Relaxed crystal structures

NbO(AsO4) (Cc), relaxed in r2SCAN:
{"group": "Cc", "cell": {"a": 7.739, "b": 7.482, "c": 7.685, "beta": 120.28}, "sites": [["Nb", "4a", 0, 0.2388, 0], ["As", "4a", 0.2215, 0.3667, 0.7226], ["O", "4a", 0.0481, 0.503, 0.037], ["O", "4a", 0.1123, 0.2354, 0.8148], ["O", "4a", 0.2243, 0.1854, 0.2252], ["O", "4a", 0.3274, 0.2376, 0.625], ["O", "4a", 0.3991, 0.4908, 0.9122]]}

VSbO5 (Cc), relaxed in r2SCAN:
{"group": "Cc", "cell": {"a": 7.834, "b": 7.168, "c": 7.65, "beta": 115.88}, "sites": [["V", "4a", 0, 0.2294, 0], ["Sb", "4a", 0.2039, 0.3654, 0.7055], ["O", "4a", 0.0378, 0.489, -0.0063], ["O", "4a", 0.0661, 0.2087, 0.7912], ["O", "4a", 0.1847, 0.1743, 0.1868], ["O", "4a", 0.328, 0.2102, 0.6013], ["O", "4a", 0.3839, 0.4957, 0.9205]]}

NbSbO5 (Cc), relaxed in r2SCAN:
{"group": "Cc", "cell": {"a": 8.105, "b": 7.443, "c": 8.019, "beta": 121.79}, "sites": [["Nb", "4a", 0, 0.2394, 0], ["Sb", "4a", 0.2196, 0.3512, 0.7205], ["O", "4a", 0.036, 0.5077, 0.0088], ["O", "4a", 0.0982, 0.2136, 0.8184], ["O", "4a", 0.2233, 0.2012, 0.2239], ["O", "4a", 0.3405, 0.2166, 0.62], ["O", "4a", 0.4083, 0.4858, 0.9359]]}

NbVO5 (Cc), relaxed in r2SCAN:
{"group": "Cc", "cell": {"a": 7.825, "b": 7.723, "c": 7.799, "beta": 121.1}, "sites": [["Nb", "4a", 0, 0.2377, 0], ["V", "4a", 0.2207, 0.3685, 0.723], ["O", "4a", 0.05, 0.4943, 0.0467], ["O", "4a", 0.1124, 0.243, 0.8213], ["O", "4a", 0.225, 0.1859, 0.2261], ["O", "4a", 0.3267, 0.248, 0.6196], ["O", "4a", 0.3985, 0.4979, 0.9066]]}

VSbO5 (Cc), relaxed in r2SCANh:
{"group": "Cc", "cell": {"a": 7.825, "b": 7.163, "c": 7.625, "beta": 115.46}, "sites": [["V", "4a", 0, 0.2284, 0], ["Sb", "4a", 0.2035, 0.3666, 0.7053], ["O", "4a", 0.039, 0.4873, -0.0035], ["O", "4a", 0.0654, 0.2106, 0.7907], ["O", "4a", 0.1819, 0.171, 0.1839], ["O", "4a", 0.328, 0.2122, 0.6013], ["O", "4a", 0.3812, 0.497, 0.9179]]}
